Relaxed structures: amorphous Al63Si37 oxynitride with 32% N

A learned potential made each cell by melting and quenching, and DFT then relaxed it at 0 K.

A cell of the glass, with its volume free (Al25N19O39Si15), relaxed in r2SCAN+rVV10:
98
Lattice="10.3184 0 0 0 10.3184 0 0 0 10.3184" pbc="T T T"
O 5.798 1.575 0.013
Al 9.852 5.03 0.138
O 8.143 7.745 0.057
Si 3.759 8.818 0.194
Si 7.358 9.135 0.216
O 3.445 5.366 0.322
Si 2.486 4.081 0.466
N 0.275 6.633 0.504
Si 4.211 1.621 0.582
Al 7.515 1.659 0.605
O 8.521 0.023 0.658
Al 5.052 5.971 0.684
O 6.335 4.693 0.786
Si 10.229 10.222 0.952
O 0.319 1.412 1.164
O 6.263 9.38 1.34
O 8.986 4.215 1.465
Al 0.303 3.036 1.793
N 3.522 8.953 1.841
Si 7.31 4.115 1.971
Si 0.371 7.279 2.048
N 0.504 9.002 2.001
N 1.976 3.897 2.119
N 4.282 1.88 2.225
O 5.271 6.785 2.201
N 7.34 2.337 2.379
Al 5.268 8.566 2.66
Si 2.135 8.794 2.825
O 9.656 6.474 3.031
N 1.763 7.086 3.062
Al 5.726 1.483 3.244
Al 3.444 3.132 3.234
Al 2.212 5.36 3.323
N 6.924 4.935 3.421
O 7.362 7.964 3.364
N 10.074 2.725 3.48
Al 8.01 6.395 3.549
O 3.904 4.881 3.578
O 5.835 10.094 3.709
Si 8.563 2.041 3.777
O 8.539 0.437 3.894
Al 5.22 6.071 3.859
O 2.113 9.776 4.067
Al 7.452 9.476 4.208
O 4.69 7.827 4.321
O 1.012 4.792 4.686
O 5.305 2.278 4.783
N 2.547 2.702 4.801
Si 0.812 2.931 4.755
Al 10.293 6.271 4.802
O 7.983 2.793 5.071
Al 7.463 4.434 5.293
N 8.58 5.945 5.334
Al 2.208 0.524 5.399
O 0.096 7.877 5.497
O 6.034 6.023 5.59
Al 5.051 8.959 5.626
O 4.025 0.151 5.699
N 0.623 1.579 5.788
N 6.995 8.943 5.912
Al 7.426 7.152 6.082
Si 4.954 1.478 6.165
O 3.995 4.632 6.248
Si 3.001 3.413 6.36
Si 0.907 8.12 6.839
O 2.114 7.044 6.884
Al 5.424 5.133 7.026
Si 0.206 0.744 7.142
O 3.794 2.196 7.093
O 6.915 4.181 7.137
N 1.425 9.764 7.088
N 6.113 1.072 7.258
O 4.645 8.397 7.303
Al 7.423 10.128 7.287
O 1.857 3.834 7.425
O 9.079 0.211 7.489
O 9.704 3.282 7.667
O 7.326 7.063 7.842
Al 3.429 7.238 7.968
O 10.239 7.653 8.198
O 4.855 6.156 8.312
Si 0.784 3.163 8.442
Al 8.156 3.705 8.351
O 1.056 1.492 8.481
Al 5.859 7.829 8.519
Al 5.48 0.55 8.873
Al 8.703 6.966 8.903
Al 2.075 10.189 8.869
N 6.724 9.485 8.981
O 8.746 5.248 9.129
N 2.626 8.248 9.333
O 8.095 2.605 9.663
Al 0.905 7.89 9.726
N 3.782 0.198 9.816
O 0.56 9.683 9.849
N 0.919 3.878 10.01
O 5.011 7.713 10.144
O 3.323 2.787 10.198

A cell of the glass, with its volume free (Al27N19O42Si15), relaxed in r2SCAN+rVV10:
103
Lattice="10.534 0 0 0 10.534 0 0 0 10.534" pbc="T T T"
N 1.382 3.406 0.067
Si 2.713 4.441 0.27
Al 9.037 1.134 0.391
O 4.775 0.823 0.593
O 7.71 5.255 0.585
N 2.424 6.142 0.56
O 8.135 7.603 0.746
Si 7.217 8.953 0.796
Al 1.565 1.708 0.874
O 0.029 0.744 1.13
N 8.812 2.781 1.128
N 4.078 3.925 1.245
O 8.184 10.246 1.165
O 3.356 8.727 1.394
Al 4.585 9.9 1.636
Si 2.955 7.208 1.786
Al 4.51 2.117 1.948
Al 8.523 6.19 1.856
O 10.232 6.203 1.897
O 6.005 8.788 1.893
O 0.057 8.833 2.166
O 2.739 1.833 2.315
O 4.386 6.531 2.322
Al 9.662 10.236 2.38
Si 9.537 2.936 2.663
Si 0.286 7.397 2.795
O 5.688 3.14 2.928
Al 4.436 4.743 2.898
O 0.573 3.153 2.98
O 4.884 0.332 3.118
O 7.465 6.934 3.08
N 1.936 7.272 3.225
Al 5.706 7.328 3.205
O 9.315 1.348 3.271
N 8.63 4.187 3.482
Al 2.107 2.74 3.757
Al 6.788 4.145 3.826
O 8.709 9.593 3.839
O 3.247 4.118 4.055
O 9.829 7.308 4.175
N 5.614 5.501 4.297
Al 8.098 8.039 4.302
O 6.082 8.755 4.375
Si 5.588 10.352 4.523
Al 8.721 0.571 4.729
Si 2.341 7.609 4.888
N 6.914 0.799 4.997
Si 8.954 4.019 5.188
N 2.17 1.795 5.386
N 3.905 7.48 5.392
O 9.847 2.763 5.531
O 7.346 3.537 5.494
Al 4.324 4.439 5.613
O 1.393 6.311 5.635
O 4.424 0.022 5.712
Al 10.237 6.67 5.746
Si 6.523 2.155 5.931
N 4.934 2.653 5.884
Al 5.578 6.904 5.882
O 7.465 7.397 5.902
N 1.793 8.92 5.904
Si 3.681 1.475 6.092
O 9.32 5.275 6.071
N 9.887 0.323 6.21
Al 0.597 1.892 6.336
O 2.858 4.307 6.72
Si 0.373 9.429 6.657
N 9.868 8.07 6.847
O 5.226 5.497 6.92
Al 3.452 8.455 7.041
Al 1.995 5.745 7.186
O 7.398 1.772 7.306
Si 8.289 7.839 7.287
O 5.349 8.379 7.363
Al 8.682 0.451 7.601
O 7.684 9.434 7.634
O 3.504 1.609 7.795
O 0.921 2.803 7.877
Al 2.698 3.164 8.106
N 2.998 6.946 8.118
O 0.676 10.183 8.106
Al 4.393 5.812 8.448
O 7.943 6.831 8.441
Si 6.145 9.301 8.424
O 3.246 9.598 8.478
O 0.886 5.51 8.592
O 5.653 0.344 8.658
Al 6.814 1.694 8.978
Al 0.287 3.91 9.195
Al 3.899 0.575 9.344
O 8.453 0.911 9.296
O 9.104 3.901 9.261
N 3.638 4.254 9.254
Si 1.753 9.815 9.312
Al 1.777 6.871 9.54
O 5.588 5.889 9.776
O 1.165 8.437 9.879
N 6.41 8.652 9.898
N 6.581 3.102 9.992
Al 7.105 6.78 9.95
N 2.274 0.604 10.168
Al 5.191 4.196 10.307
Si 8.078 3.759 10.498

A cell of the glass, with its volume free (Al25N19O39Si15), relaxed in r2SCAN+rVV10:
98
Lattice="10.3969 0 0 0 10.3969 0 0 0 10.3969" pbc="T T T"
O 8.595 1.103 0.114
O 1.834 4.766 0.148
Si 9.551 6.755 0.211
N 0.602 7.524 0.628
O 5.67 7.777 0.708
O 7.886 3.334 1.006
Si 5.12 6.238 1.001
Al 5.796 9.561 1.008
O 6.206 1.382 1.144
Si 6.202 3.028 1.223
O 10.341 3.019 1.214
Si 2.76 10.014 1.246
O 2.086 1.053 1.402
O 6.565 5.517 1.423
Al 2.379 5.285 1.693
O 8.996 6.34 1.668
Al 7.799 0.961 1.791
O 4.269 9.857 1.987
Al 1.388 2.45 2.071
N 4.083 5.681 2.218
O 7.135 9.769 2.245
Al 0.588 8.056 2.34
O 9.535 9.076 2.317
Al 9.16 3.295 2.529
Si 7.685 5.94 2.55
O 2.069 9.073 2.478
N 5.546 3.34 2.782
N 2.486 3.701 2.836
O 1.441 6.363 2.792
Si 8.159 8.789 3.078
Si 4.151 4.254 3.196
N 8.227 1.878 3.336
N 7.264 7.385 3.34
N 8.241 4.616 3.527
O 0.304 2.541 3.63
Al 3.5 9.222 3.622
Al 6.954 3.202 3.905
O 4.177 7.665 4.162
O 0.258 7.811 4.198
Si 1.068 6.412 4.366
Al 1.528 3.58 4.487
Al 5.9 7.917 4.462
O 8.509 9.3 4.633
O 0.384 5.014 4.778
N 3.144 0.021 4.935
Al 9.331 1.611 4.876
N 4.002 4.469 4.907
N 5.835 9.638 5.071
O 0.205 0.377 5.287
Al 10.13 9.054 5.32
Al 8.769 4.575 5.393
Al 4.114 6.251 5.435
O 2.201 6.695 5.477
O 7.141 3.517 5.634
O 5.923 6.662 5.709
Si 4.58 0.038 5.86
Al 1.836 0.79 5.914
O 7.937 1.011 5.983
O 9.731 3.114 6.048
Al 7.387 9.712 6.001
O 5.023 1.735 6.084
N 1.973 2.674 6.118
Al 3.871 3.211 6.256
O 8.405 5.932 6.353
Al 6.776 2.14 6.664
Si 7.119 6.745 6.928
O 10.318 8.41 6.85
O 3.791 6.101 7.192
Al 2.04 6.282 7.204
Si 0.609 3.224 7.265
N 7.544 8.386 7.267
O 4.31 9.877 7.357
O 1.737 0.394 7.662
N 1.164 4.734 7.719
O 4.675 3.693 7.866
O 8.771 0.071 8.244
Al 9.203 8.642 8.169
N 6.439 6.307 8.4
Al 0.138 0.577 8.512
N 6.702 1.913 8.487
Al 4.851 5.504 8.47
Al 3.258 0.029 8.619
N 10.352 2.395 8.64
N 1.563 6.986 8.755
Si 5.165 2.522 9.009
Si 7.522 0.572 9.246
O 3.961 1.503 9.212
Al 6.752 7.95 9.232
O 0.226 9.368 9.239
Si 1.046 5.41 9.292
O 8.584 7.682 9.658
O 9.834 5.346 9.782
Si 1.394 8.309 9.759
N 6.546 9.719 9.752
O 4.315 5.885 10.052
N 2.724 9.368 10.088
Al 9.333 2.801 10.167
O 5.366 3.479 10.316

A cell of the glass, with its volume free (Al24N18O39Si15), relaxed in r2SCAN+rVV10:
96
Lattice="10.3157 0 0 0 10.3157 0 0 0 10.3157" pbc="T T T"
O 8.215 3.357 0.144
O 6.122 5.247 0.109
Al 6.498 3.061 0.236
Si 9.656 4.009 0.166
O 3.312 9.542 0.187
O 9.072 0.404 0.334
Al 4.569 0.6 0.343
N 9.27 7.783 0.301
Si 8.337 9.192 0.317
O 3.543 2.175 0.493
O 6.237 1.301 0.584
Al 1.823 10.007 1.136
O 5.963 7.603 1.36
Si 5.694 5.98 1.522
O 10.009 4.453 1.67
O 1.506 6.547 1.652
Al 0.035 7.446 1.714
Al 3.979 3.523 1.816
N 4.092 5.453 1.784
N 7.776 9.664 1.909
N 0.533 9.174 2.133
O 10.038 1.84 2.346
N 5.78 3.029 2.308
Si 6.372 8.827 2.327
N 5.149 10.005 2.264
Al 9.52 0.174 2.4
Al 6.325 1.157 2.376
O 2.683 0.287 2.545
Si 2.854 6.408 2.548
O 2.623 3.271 2.814
N 6.809 5.608 2.78
O 3.406 7.957 2.785
Si 9.795 3.335 2.885
Si 3.735 9.537 3.137
O 8.253 3.39 3.342
O 9.49 7.231 3.331
Si 6.743 4.019 3.36
Al 7.834 6.761 3.726
O 6.874 8.329 3.869
Al 0.26 8.616 3.897
O 0.428 3.815 4.092
Si 2.063 4.058 4.091
N 2.404 5.726 4.076
O 6.786 0.881 4.211
N 9.552 10.115 4.266
O 3.974 9.56 4.727
Al 7.808 9.74 4.682
N 6.34 3.843 5.05
Al 6.132 2.051 5.385
O 7.774 6.211 5.409
Al 0.207 0.724 5.518
O 2.65 3.481 5.464
N 1.143 8.141 5.47
O 1.976 0.64 5.551
Al 2.084 6.513 5.655
O 9.564 2.065 5.903
Al 2.719 9.199 5.869
O 8.325 8.854 6.134
Si 7.107 4.86 6.183
O 4.673 1.707 6.332
Al 2.912 2.016 6.255
O 3.569 7.364 6.305
Al 10.031 8.488 6.67
O 7.091 1.709 6.898
Al 7.598 7.376 6.875
N 8.433 4.147 7.042
O 5.998 8.3 6.971
Si 8.59 2.447 7.094
O 1.354 5.444 7.079
O 0.255 10.123 7.213
N 6.231 5.873 7.339
Si 4.833 6.995 7.312
Al 9.825 5.26 7.476
N 9.347 7.052 7.609
O 2.695 9.46 7.708
Al 5.508 1.76 7.931
N 2.255 1.882 7.947
Si 1.616 0.347 8.12
O 3.915 5.644 8.081
O 9.16 1.756 8.443
Si 2.295 5.643 8.541
Al 5.861 9.113 8.56
O 5.066 0.311 8.834
Al 5.475 4.905 8.802
O 4.626 7.833 8.823
N 5.6 3.17 8.95
N 1.717 7.133 9.094
Al 2.981 8.414 9.192
O 9.952 5.15 9.333
Al 10.169 7.035 9.287
O 7.351 9.11 9.36
O 2.297 4.387 9.505
Al 2.293 2.671 9.594
N 1.099 0.29 9.742
Si 10.024 1.277 9.709
O 0.411 2.733 10.154

A cell of the glass, with its volume free (Al27N19O42Si15), relaxed in r2SCAN+rVV10:
103
Lattice="10.5202 0 0 0 10.5202 0 0 0 10.5202" pbc="T T T"
O 9.626 1.076 0.056
O 3.711 9.336 0.115
O 4.981 1.217 0.158
O 2.453 4.799 0.208
Si 0.813 4.504 0.308
Al 6.622 2.23 0.355
Al 5.537 10.099 0.675
O 8.284 3.341 0.798
Al 4.132 4.083 0.812
N 10.457 5.991 0.792
Al 7.367 4.91 0.856
O 7.121 0.661 1.039
O 5.948 3.796 1.014
Si 9.498 2.27 1.11
N 0.477 3.092 1.21
O 8.27 8.253 1.236
O 1.985 0.27 1.335
Al 1.738 1.961 1.866
O 1.016 8.415 1.872
O 3.239 2.902 2.025
Si 0.438 6.947 2.134
O 4.39 5.267 2.238
O 7.172 5.884 2.38
O 5.68 9.875 2.469
O 8.997 1.558 2.567
Al 7.553 0.131 2.681
O 1.663 5.97 2.673
Al 8.087 7.437 2.737
Al 1.478 9.883 2.894
Si 3.183 5.938 3.078
O 0.939 1.2 3.267
Al 6.112 4.893 3.462
N 9.76 6.875 3.502
O 3.768 7.362 3.548
Al 3.658 3.217 3.712
O 5.395 3.24 3.71
N 8.192 9.118 3.716
O 3.063 10.288 3.777
Al 10.071 2.03 3.946
Al 4.837 10.012 3.989
O 10.037 3.709 4.229
O 7.165 0.924 4.284
N 0.664 9.183 4.331
O 3.2 4.871 4.366
Si 9.7 8.488 4.377
O 7.324 4.28 4.732
O 2.698 2.356 4.803
Al 6.67 2.593 4.777
Al 9.988 5.326 4.797
O 5.771 6.1 4.828
Si 4.677 7.312 4.901
O 5.398 8.689 5.016
Si 2.962 0.801 5.173
N 4.641 0.671 5.38
Al 7.985 10.148 5.416
O 9.441 1.221 5.514
O 0.822 5.33 5.986
Al 2.599 5.255 6.01
O 8.838 6.056 5.962
O 3.562 6.868 6.039
Al 7.132 5.629 6.058
N 9.323 8.9 6.088
Al 0.679 9.536 6.079
N 1.959 0.271 6.386
N 6.405 2.335 6.518
Si 5.548 0.932 6.736
O 6.755 10.223 6.88
Si 9.801 1.89 6.97
O 1.413 8.314 7.146
O 0.726 2.645 7.152
Al 8.888 7.452 7.157
O 8.779 3.008 7.445
N 7.022 7.233 7.414
Al 3.102 7.894 7.399
N 2.708 4.565 7.622
O 6.807 4.683 7.596
Al 0.902 4.386 7.651
Si 7.175 3.084 7.765
Al 1.571 1.166 7.871
O 4.515 8.681 7.949
O 10.197 0.622 7.959
Al 6.271 8.826 7.964
O 4.724 1.056 8.108
N 10.102 7.112 8.547
Al 6.47 6.028 8.751
Si 1.056 7.921 8.788
N 2.584 7.184 9.049
Al 3.286 5.353 9.124
O 6.913 2.506 9.199
N 0.026 4.543 9.278
O 8.545 9.116 9.278
N 2.49 1.11 9.434
Si 4.062 1.757 9.417
Al 9.845 10.267 9.528
O 4.139 3.338 9.678
Si 9.697 5.979 9.734
N 4.916 6.053 9.673
Al 4.34 7.858 9.714
N 0.949 9.383 9.659
N 7.918 6.194 10.03
N 6.131 8.707 9.973
Si 7.709 8.111 10.272
Si 2.285 10.182 10.362

A cell of the glass, with its volume free (Al25N19O39Si15), relaxed in r2SCAN+rVV10:
98
Lattice="10.4733 0 0 0 10.4733 0 0 0 10.4733" pbc="T T T"
O 7.134 2.561 0.219
Al 10.229 5.414 0.493
Si 3.875 1.884 0.634
O 1.493 4.86 0.565
Si 3.033 7.27 0.638
Si 8.216 8.068 0.557
O 4.267 8.282 0.68
O 9.103 3.987 0.759
N 6.031 5.368 0.902
O 8.826 9.553 0.903
O 9.251 6.9 1.125
N 2.922 0.517 1.169
Al 6.215 3.591 1.367
N 5.986 0.302 1.483
O 9.608 1.373 1.464
O 7.006 7.844 1.623
Al 4.43 9.785 1.565
N 4.573 2.941 1.698
Si 6.239 6.517 2.157
O 2.652 6.746 2.223
Si 9.342 10.431 2.241
Al 9.157 2.879 2.321
Al 1.783 5.148 2.282
O 0.064 5.402 2.468
Al 1.981 10.356 2.639
N 7.303 3.059 2.844
N 0.28 9.638 2.797
Al 9.22 6.452 2.923
Al 6.537 1.202 2.985
O 2.531 3.834 3.156
O 7.467 5.721 3.166
O 5.103 6.964 3.155
N 3.566 9.433 3.19
N 8.145 0.302 3.453
Al 4.23 3.152 3.46
Al 3.603 7.69 3.706
N 10.14 2.974 3.841
O 2.233 1.171 3.934
Si 6.882 4.285 3.98
Al 1.427 2.781 4.128
O 5.296 4.388 4.107
N 5.124 1.51 4.264
Si 0.094 8.775 4.289
Al 3.733 0.276 4.423
N 9.523 7.42 4.395
O 1.598 8.266 4.716
Si 8.549 0.356 5.078
Al 9.355 3.315 5.418
O 7.628 4.174 5.427
N 10.003 10.011 5.387
O 3.782 7.57 5.53
O 2.056 3.508 5.567
Al 5.646 0.908 5.947
O 8.721 1.764 6.029
O 7.189 10.44 5.995
Al 9.615 6.595 6.058
N 4.117 10.233 6.216
Al 1.981 7.756 6.394
N 9.77 4.613 6.638
Si 4.387 8.55 6.748
Si 0.204 0.096 6.856
N 1.245 1.418 7.033
O 8.011 6.581 6.979
N 0.683 6.738 7.047
Si 2.011 2.967 7.061
Al 8.028 4.817 7.188
O 5.877 8.464 7.25
O 1.274 9.358 7.238
O 6.199 1.931 7.282
Al 2.875 0.558 7.358
O 3.542 2.287 7.4
Al 7.748 0.868 7.593
O 9.385 0.026 7.84
Si 0.424 5.255 7.836
O 3.192 8.078 7.804
Al 6.97 7.46 8.138
N 1.749 4.223 8.152
Al 4.975 2.55 8.419
O 7.668 4.018 8.685
O 5.875 6.25 8.716
Al 1.842 8.929 8.936
O 2.856 10.403 8.972
O 10.064 5.472 9.23
N 7.475 0.348 9.325
O 9.507 2.159 9.344
O 4.564 4.077 9.254
O 7.942 7.943 9.487
Al 9.314 0.364 9.678
N 4.901 1.442 9.814
Al 2.607 4.285 9.755
Si 8.457 3.227 9.869
Si 5.177 5.488 9.896
O 0.527 10.248 9.863
Al 1.873 0.829 10.141
O 2.523 2.526 10.234
O 3.596 5.945 10.258
O 1.771 7.827 10.3
Si 6.378 0.915 10.414
